Relaxed structures: Re(0001) on Zr-ended SrZrO3(101) (orthorhombic perovskite structure)

The metal film is strained to fit the substrate, and the learned potential PET-MAD placed it. DFT then relaxed the substrate's upper half and the film's two nearest planes, with the rest of the film rigid.

The substrate's slab alone (48 O, 16 Sr and 16 Zr atoms), relaxed in r2SCAN+rVV10:
80
Lattice="0 8.1875 0 -16.4056 0 0 0 0 26.4499" pbc="T T F"
O -12.02 0.35 5.501
O -3.817 0.35 5.501
O -12.02 3.743 5.501
O -3.817 3.743 5.501
O -8.404 4.5 5.5
O -0.202 4.5 5.5
Sr -14.701 6.141 5.531
Sr -10.205 6.142 5.512
Sr -6.499 6.141 5.531
Sr -2.002 6.142 5.512
O -8.404 7.784 5.501
O -0.201 7.784 5.501
Sr -13.973 2.047 5.717
Sr -10.179 2.047 5.717
Sr -5.771 2.047 5.717
Sr -1.976 2.047 5.717
O -16.103 2.047 7.051
O -7.9 2.047 7.051
O -14.292 4.44 7.231
O -6.089 4.44 7.231
O -14.291 7.843 7.231
O -6.089 7.843 7.231
O -11.822 6.141 7.321
O -3.619 6.141 7.321
Zr -16.35 0.014 7.489
Zr -8.147 0.014 7.489
Zr -16.35 4.08 7.487
Zr -12.229 4.1 7.489
Zr -8.147 4.08 7.487
Zr -4.026 4.1 7.489
Zr -12.229 8.182 7.489
Zr -4.026 8.182 7.489
O -10.184 0.325 7.832
O -1.981 0.325 7.832
O -12.62 2.047 7.766
O -4.417 2.047 7.766
O -10.184 3.769 7.832
O -1.981 3.769 7.832
O -8.363 6.141 7.92
O -0.16 6.141 7.92
Sr -14.419 6.14 9.538
Sr -6.216 6.14 9.538
O -16 0.318 9.567
O -7.797 0.318 9.567
O -16.001 3.776 9.566
O -7.798 3.776 9.566
O -12.506 4.422 9.605
O -4.303 4.422 9.605
Sr -10.253 6.14 9.644
Sr -2.05 6.14 9.644
O -12.507 7.859 9.605
O -4.304 7.859 9.605
Sr -10.131 2.046 9.819
Sr -1.929 2.046 9.819
Sr -14.162 2.047 9.867
Sr -5.959 2.047 9.867
O -10.164 4.172 11.272
O -1.962 4.172 11.272
O -16.259 6.14 11.287
O -8.057 6.14 11.287
O -10.164 8.108 11.27
O -1.962 8.108 11.27
O -12.12 2.046 11.385
O -3.918 2.046 11.385
Zr -16.288 0.026 11.507
Zr -8.086 0.026 11.507
Zr -16.289 4.066 11.507
Zr -8.086 4.066 11.507
Zr -12.243 4.166 11.555
Zr -4.04 4.166 11.555
Zr -12.243 8.115 11.554
Zr -4.04 8.115 11.554
O -14.268 0.108 11.788
O -6.065 0.108 11.788
O -8.3 2.046 11.789
O -0.097 2.046 11.789
O -14.268 3.984 11.788
O -6.065 3.984 11.788
O -12.178 6.14 12.006
O -3.976 6.14 12.006

The strained film alone (84 Re atoms), relaxed in r2SCAN+rVV10:
84
Lattice="0 8.1875 0 -16.4056 0 0 0 0 26.4499" pbc="T T F"
Re -7.492 0.296 14.178
Re -2.805 0.686 14.178
Re -14.523 1.075 14.178
Re -9.836 1.465 14.178
Re -5.149 1.855 14.178
Re -0.461 2.245 14.178
Re -12.18 2.635 14.178
Re -7.492 3.025 14.178
Re -2.805 3.415 14.178
Re -14.523 3.805 14.178
Re -9.836 4.195 14.178
Re -5.149 4.584 14.178
Re -0.461 4.974 14.178
Re -12.18 5.364 14.178
Re -7.492 5.754 14.178
Re -2.805 6.144 14.178
Re -14.523 6.534 14.178
Re -9.836 6.924 14.178
Re -5.149 7.314 14.178
Re -0.461 7.703 14.178
Re -12.18 8.093 14.178
Re -9.059 0.137 16.3
Re -4.372 0.527 16.3
Re -16.09 0.917 16.3
Re -11.403 1.307 16.3
Re -6.716 1.697 16.3
Re -2.028 2.087 16.3
Re -13.747 2.477 16.3
Re -9.059 2.866 16.3
Re -4.372 3.256 16.3
Re -16.09 3.646 16.3
Re -11.403 4.036 16.3
Re -6.716 4.426 16.3
Re -2.028 4.816 16.3
Re -13.747 5.206 16.3
Re -9.059 5.596 16.3
Re -4.372 5.985 16.3
Re -16.09 6.375 16.3
Re -11.403 6.765 16.3
Re -6.716 7.155 16.3
Re -2.028 7.545 16.3
Re -13.747 7.935 16.3
Re -7.493 0.292 18.612
Re -2.805 0.682 18.612
Re -14.524 1.072 18.612
Re -9.836 1.462 18.612
Re -5.149 1.852 18.612
Re -0.462 2.242 18.612
Re -12.18 2.632 18.612
Re -7.493 3.021 18.612
Re -2.805 3.411 18.612
Re -14.524 3.801 18.612
Re -9.836 4.191 18.612
Re -5.149 4.581 18.612
Re -0.462 4.971 18.612
Re -12.18 5.361 18.612
Re -7.493 5.751 18.612
Re -2.805 6.141 18.612
Re -14.524 6.53 18.612
Re -9.836 6.92 18.612
Re -5.149 7.31 18.612
Re -0.462 7.7 18.612
Re -12.18 8.09 18.612
Re -9.055 0.162 20.837
Re -4.368 0.552 20.837
Re -16.086 0.942 20.837
Re -11.399 1.332 20.837
Re -6.711 1.722 20.837
Re -2.024 2.112 20.837
Re -13.742 2.502 20.837
Re -9.055 2.891 20.837
Re -4.368 3.281 20.837
Re -16.086 3.671 20.837
Re -11.399 4.061 20.837
Re -6.711 4.451 20.837
Re -2.024 4.841 20.837
Re -13.742 5.231 20.837
Re -9.055 5.621 20.837
Re -4.368 6.011 20.837
Re -16.086 6.4 20.837
Re -11.399 6.79 20.837
Re -6.711 7.18 20.837
Re -2.024 7.57 20.837
Re -13.742 7.96 20.837
